Relaxed structures from a DFT study of these cases:
- tetrakis(ethylmethylamido)hafnium adsorbed on a full inhibitor layer of pyridine (bound by pyridine → C5H4N* + ½ H2; 4.7 per nm²) on bare Cu(111)
- the reaction Hf(NEtMe)4 → C12H31HfN4* + H* (by C-H scission; Hf(NEtMe)4 = tetrakis(ethylmethylamido)hafnium) at a full inhibitor layer of pyridine (bound by pyridine → C5H4N* + ½ H2; 4.7 per nm²) on bare Cu(111)
- the reaction Hf(NEtMe)4 → Hf(NEtMe)3* + NEtMe* (Hf(NEtMe)4 = tetrakis(ethylmethylamido)hafnium) at a full inhibitor layer of pyridine (bound by pyridine → C5H4N* + ½ H2; 4.7 per nm²) on bare Cu(111)
- the reaction [C5H4N]* + Hf(NEtMe)4 → NEtMe* + [C5H4N]Hf(NEtMe)3* (Hf(NEtMe)4 = tetrakis(ethylmethylamido)hafnium) at a full inhibitor layer of pyridine (bound by pyridine → C5H4N* + ½ H2; 4.7 per nm²) on bare Cu(111)
- tetrakis(ethylmethylamido)hafnium adsorbed on a full inhibitor layer of pyridine (bound by pyridine → C5H4N* + ½ H2; 4.7 per nm²), less one molecule per cell, on bare Cu(111)
- the reaction Hf(NEtMe)4 → C12H31HfN4* + H* (by C-H scission; Hf(NEtMe)4 = tetrakis(ethylmethylamido)hafnium) at a full inhibitor layer of pyridine (bound by pyridine → C5H4N* + ½ H2; 4.7 per nm²), less one molecule per cell, on bare Cu(111)
- the reaction [C5H4N]* + Hf(NEtMe)4 → NEtMe* + [C5H4N]Hf(NEtMe)3* (Hf(NEtMe)4 = tetrakis(ethylmethylamido)hafnium) at a full inhibitor layer of pyridine (bound by pyridine → C5H4N* + ½ H2; 4.7 per nm²), less one molecule per cell, on bare Cu(111)
- the reaction Hf(NEtMe)4 → Hf(NEtMe)3* + NEtMe* (Hf(NEtMe)4 = tetrakis(ethylmethylamido)hafnium) at a full inhibitor layer of pyridine (bound by pyridine → C5H4N* + ½ H2; 4.7 per nm²), less one molecule per cell, on bare Cu(111)

They can include metastable forms and reference structures, such as a clean host or a free molecule. Learned potentials proposed many of the starting structures, and made any amorphous part.

A slab (C42Cu108H56HfN10), relaxed in r2SCAN+rVV10 with the first 54 atoms held:
217
Lattice="13.0813 0 0 -6.5407 11.3288 0 0 0 30" pbc="T T F"
Cu 2.907 0 6
Cu 7.267 0 6
Cu 11.628 0 6
Cu 0.727 1.259 6
Cu 5.087 1.259 6
Cu 9.448 1.259 6
Cu -1.454 2.518 6
Cu 2.907 2.518 6
Cu 7.267 2.518 6
Cu 0.727 3.776 6
Cu 5.087 3.776 6
Cu 9.448 3.776 6
Cu -1.454 5.035 6
Cu 2.907 5.035 6
Cu 7.267 5.035 6
Cu -3.634 6.294 6
Cu 0.727 6.294 6
Cu 5.087 6.294 6
Cu -1.454 7.553 6
Cu 2.907 7.553 6
Cu 7.267 7.553 6
Cu -3.634 8.811 6
Cu 0.727 8.811 6
Cu 5.087 8.811 6
Cu -5.814 10.07 6
Cu -1.453 10.07 6
Cu 2.907 10.07 6
Cu 1.454 0 8.056
Cu 5.814 0 8.056
Cu 10.174 0 8.056
Cu -0.727 1.259 8.056
Cu 3.634 1.259 8.056
Cu 7.994 1.259 8.056
Cu 1.454 2.518 8.056
Cu 5.814 2.518 8.056
Cu 10.174 2.518 8.056
Cu -0.727 3.776 8.056
Cu 3.634 3.776 8.056
Cu 7.994 3.776 8.056
Cu -2.907 5.035 8.056
Cu 1.454 5.035 8.056
Cu 5.814 5.035 8.056
Cu -0.727 6.294 8.056
Cu 3.634 6.294 8.056
Cu 7.994 6.294 8.056
Cu -2.907 7.553 8.056
Cu 1.454 7.553 8.056
Cu 5.814 7.553 8.056
Cu -5.087 8.811 8.056
Cu -0.727 8.811 8.056
Cu 3.634 8.811 8.056
Cu -2.907 10.07 8.056
Cu 1.454 10.07 8.056
Cu 5.814 10.07 8.056
Cu 2.173 1.241 10.038
Cu 6.553 1.239 10.05
Cu 8.701 7.536 10.049
Cu 8.725 0.008 10.134
Cu 13.077 0.005 10.087
Cu 10.911 1.231 10.13
Cu 0.001 2.515 10.136
Cu 4.362 2.481 10.129
Cu 8.751 2.498 10.096
Cu -2.179 3.773 10.057
Cu 2.173 3.758 10.144
Cu 6.52 3.768 10.124
Cu 0.014 5.011 10.143
Cu 4.346 4.991 10.087
Cu 8.69 5.021 10.123
Cu -2.222 6.28 10.101
Cu 2.138 6.269 10.099
Cu 6.503 6.266 10.146
Cu -0.011 7.524 10.09
Cu 4.356 7.533 10.096
Cu -2.17 8.811 10.083
Cu 2.173 8.798 10.059
Cu 6.524 8.785 10.132
Cu -4.399 10.045 10.083
Cu 4.373 10.047 10.112
Cu -0.024 10.065 10.128
Cu -2.16 11.302 10.108
Cu 7.313 2.474 12.041
Cu -3.631 11.288 12.035
Cu 0.788 1.244 12.137
Cu 2.933 2.401 12.123
Cu -1.445 2.568 12.107
Cu 9.479 3.818 12.114
Cu -1.484 5.064 12.092
Cu 2.848 5.082 12.124
Cu -1.483 7.537 12.11
Cu 7.295 7.534 12.147
Cu 2.828 7.564 12.074
Cu -3.676 8.833 12.077
Cu 0.743 8.815 12.075
Cu 2.9 10.015 12.094
Cu 5.184 1.178 12.153
Cu 9.495 1.153 12.219
Cu 5.075 3.622 12.202
Cu 7.195 4.92 12.206
Cu 4.984 6.236 12.156
Cu 9.408 6.353 12.175
Cu 5.052 8.675 12.181
Cu -5.809 10.094 12.159
Cu 0.763 11.326 12.18
Cu 5.154 11.311 12.177
Cu 0.697 3.817 12.275
Cu 0.632 6.349 12.298
Cu -1.509 9.978 12.328
H -2.354 8.627 13.061
C 1.909 1.98 13.795
C 4.073 5.484 13.792
C 8.194 6.729 13.829
C 6.341 0.465 13.877
C 10.052 3.236 13.875
C 5.764 10.523 13.882
N 9.916 1.884 14.034
N 4.514 4.205 14.023
N 5.559 9.175 14.026
N 1.115 3.045 14.146
N 7.534 5.55 14.069
C 0.098 6.253 14.248
N -1.051 10.761 14.17
H -0.629 5.451 14.407
H 3.035 0.312 14.541
H 1.062 5.89 14.623
H 7.478 2.076 14.729
H 3.163 7.2 14.693
H -1.357 7.757 14.702
H 0.291 8.347 14.73
C 2.412 1.155 14.819
H -3.973 8.43 14.767
C 6.821 1.243 14.947
H -2.757 5.096 14.906
C 3.54 6.2 14.878
C 8.606 7.484 14.942
H -0.353 0.999 14.956
C 10.249 4.021 15.02
C -0.334 7.498 15.013
C 6.045 11.26 15.041
C 9.979 1.317 15.24
C 4.422 3.649 15.233
H 5.572 7.489 15.205
C 5.688 8.566 15.205
H 9.856 0.244 15.256
H 4.751 2.622 15.311
C 7.316 5.112 15.307
C 0.801 3.256 15.429
H 6.822 4.154 15.397
C -1.418 10.497 15.426
H 3.224 9.509 15.526
H 0.151 4.096 15.628
H -2.106 9.667 15.558
H 1.471 9.607 15.661
C 2.12 1.4 16.149
C 3.491 5.648 16.149
C 8.346 7.05 16.234
C 2.385 9.372 16.21
C 6.467 0.954 16.255
C 10.29 3.438 16.278
C 3.943 4.345 16.331
C 6.104 10.646 16.284
C 10.171 2.06 16.395
C 7.695 5.838 16.427
C 5.941 9.27 16.371
C 1.281 2.462 16.462
N -0.312 7.376 16.473
H 2.38 8.303 16.464
C -0.945 11.225 16.509
H -0.902 5.333 16.644
H -2.242 6.491 16.601
H 2.526 0.761 16.927
H 3.085 6.213 16.982
C -1.211 6.337 16.95
H 6.855 1.556 17.072
H 8.64 7.656 17.084
H 10.405 4.051 17.166
H 6.286 11.24 17.175
H 2.33 11.283 17.168
H 3.901 3.857 17.297
H 6.008 8.743 17.315
H 10.221 1.568 17.357
H 7.484 5.454 17.418
H 1.001 2.687 17.484
C 2.492 10.234 17.452
H -1.249 10.972 17.518
H -2.577 8.84 17.876
H 3.512 10.183 17.875
H -1.258 6.32 18.054
H 0.822 5.039 18.155
Hf 0.38 8.151 18.221
N 1.502 9.849 18.426
H 2.436 4.867 18.823
H 3.983 7.875 18.908
C 1.444 5.298 19.015
C -2.573 8.713 18.963
H 7.771 0.479 19.174
N 1.486 6.732 19.202
H -3.231 7.859 19.187
H 4.201 6.177 19.349
N -1.22 8.54 19.441
H -3.045 9.607 19.402
C 1.44 10.783 19.524
C 3.888 7.154 19.724
H 1.037 4.781 19.899
H 2.392 10.83 20.079
C 2.445 7.131 20.224
H 0.652 10.511 20.228
H 4.577 7.442 20.522
H 2.194 8.134 20.586
C -1.13 8.406 20.884
H -1.061 6.253 20.979
H 2.361 6.46 21.094
H -2.691 6.914 21.187
H -0.082 8.521 21.185
C -1.637 7.069 21.421
H -1.678 9.231 21.37
H -1.528 7.018 22.507

A slab (C30Cu108H24N6), relaxed in r2SCAN+rVV10 with the first 54 atoms held:
168
Lattice="13.0813 0 0 -6.5407 11.3288 0 0 0 25" pbc="T T F"
Cu 2.907 0 6
Cu 7.267 0 6
Cu 11.628 0 6
Cu 0.727 1.259 6
Cu 5.087 1.259 6
Cu 9.448 1.259 6
Cu -1.454 2.518 6
Cu 2.907 2.518 6
Cu 7.267 2.518 6
Cu 0.727 3.776 6
Cu 5.087 3.776 6
Cu 9.448 3.776 6
Cu -1.454 5.035 6
Cu 2.907 5.035 6
Cu 7.267 5.035 6
Cu -3.634 6.294 6
Cu 0.727 6.294 6
Cu 5.087 6.294 6
Cu -1.454 7.553 6
Cu 2.907 7.553 6
Cu 7.267 7.553 6
Cu -3.634 8.811 6
Cu 0.727 8.811 6
Cu 5.087 8.811 6
Cu -5.814 10.07 6
Cu -1.453 10.07 6
Cu 2.907 10.07 6
Cu 1.454 0 8.056
Cu 5.814 0 8.056
Cu 10.174 0 8.056
Cu -0.727 1.259 8.056
Cu 3.634 1.259 8.056
Cu 7.994 1.259 8.056
Cu 1.454 2.518 8.056
Cu 5.814 2.518 8.056
Cu 10.174 2.518 8.056
Cu -0.727 3.776 8.056
Cu 3.634 3.776 8.056
Cu 7.994 3.776 8.056
Cu -2.907 5.035 8.056
Cu 1.454 5.035 8.056
Cu 5.814 5.035 8.056
Cu -0.727 6.294 8.056
Cu 3.634 6.294 8.056
Cu 7.994 6.294 8.056
Cu -2.907 7.553 8.056
Cu 1.454 7.553 8.056
Cu 5.814 7.553 8.056
Cu -5.087 8.811 8.056
Cu -0.727 8.811 8.056
Cu 3.634 8.811 8.056
Cu -2.907 10.07 8.056
Cu 1.454 10.07 8.056
Cu 5.814 10.07 8.056
Cu 8.697 7.532 10.046
Cu 0 0.016 10.097
Cu 8.715 0.011 10.133
Cu 2.175 1.248 10.052
Cu 6.548 1.244 10.06
Cu 10.905 1.249 10.144
Cu 8.744 2.504 10.102
Cu 2.182 3.759 10.15
Cu 6.521 3.778 10.142
Cu 10.899 3.773 10.062
Cu 0.008 5 10.112
Cu 4.357 4.997 10.098
Cu 8.701 5.02 10.145
Cu -2.223 6.283 10.09
Cu 2.172 6.27 10.069
Cu -0.011 7.54 10.062
Cu 4.364 7.549 10.108
Cu -2.181 8.808 10.094
Cu 2.175 8.803 10.063
Cu 6.526 8.793 10.14
Cu -4.4 10.056 10.08
Cu -0.018 10.065 10.112
Cu 4.375 10.063 10.118
Cu -2.162 11.314 10.106
Cu -0.006 2.512 10.17
Cu 4.37 2.485 10.161
Cu 6.512 6.271 10.16
Cu 7.301 2.481 12.046
Cu -3.626 11.269 12.047
Cu 2.938 2.394 12.145
Cu -1.471 5.1 12.085
Cu 2.871 5.1 12.135
Cu 0.691 6.333 12.11
Cu -1.453 7.519 12.101
Cu 2.839 7.573 12.079
Cu -3.674 8.818 12.052
Cu 0.724 8.783 12.093
Cu 2.882 10.014 12.091
Cu 11.687 0.033 12.167
Cu 9.426 1.132 12.212
Cu 5.169 1.186 12.198
Cu 0.795 1.269 12.187
Cu -1.469 2.61 12.177
Cu 5.082 3.655 12.245
Cu 9.497 3.798 12.151
Cu 7.236 4.925 12.228
Cu 5.005 6.264 12.17
Cu -3.631 6.369 12.177
Cu 7.3 7.543 12.163
Cu 5.064 8.716 12.203
Cu -1.52 9.923 12.209
Cu -5.807 10.108 12.156
Cu 0.711 11.305 12.183
Cu 0.687 3.887 12.255
C 1.883 2.102 13.834
C 10.275 3.033 13.842
C 4.033 5.533 13.809
C 8.204 6.795 13.826
C 6.032 0.324 13.857
C 5.682 10.655 13.91
N 5.534 9.301 14.044
N 9.78 1.771 14.056
N 1.162 3.245 14.086
N 4.556 4.292 14.079
N 7.66 5.561 14.082
N -1.137 10.455 14.081
H 2.918 0.453 14.749
H 3.072 7.252 14.674
H -4.008 8.54 14.725
H 7.041 1.954 14.815
H -2.064 4.8 14.811
C 2.336 1.351 14.934
C 3.509 6.28 14.883
C 8.663 7.554 14.919
C 6.523 1.015 14.978
H -0.503 1.151 14.986
C 10.636 3.795 14.966
C 12.472 0.076 15.069
H 5.598 7.613 15.221
C 5.675 8.694 15.225
H 9.295 0.239 15.337
C 9.662 1.259 15.279
C 0.883 3.632 15.331
C 4.563 3.805 15.322
C 7.588 5.08 15.321
C -1.271 9.941 15.301
H 4.942 2.797 15.439
H 7.175 4.083 15.427
H 0.326 4.559 15.427
H -1.756 8.97 15.361
C 2.038 1.744 16.23
C 10.482 3.282 16.248
C 3.566 5.797 16.18
C 8.566 7.066 16.214
C 6.371 0.501 16.258
C 6.018 10.788 16.308
C 9.988 1.992 16.413
C 1.286 2.896 16.437
C 4.104 4.534 16.407
C 8.022 5.803 16.424
C 5.904 9.405 16.391
C -0.808 10.605 16.43
H 3.183 6.392 17.003
H 6.759 1.045 17.114
H 2.388 1.156 17.073
H 10.741 3.885 17.112
H -4.174 7.665 17.052
H 12.727 0.055 17.2
H 5.995 8.878 17.333
H 9.874 1.547 17.394
H 1.036 3.24 17.433
H 4.144 4.104 17.4
H 7.938 5.376 17.415
H -0.933 10.163 17.411
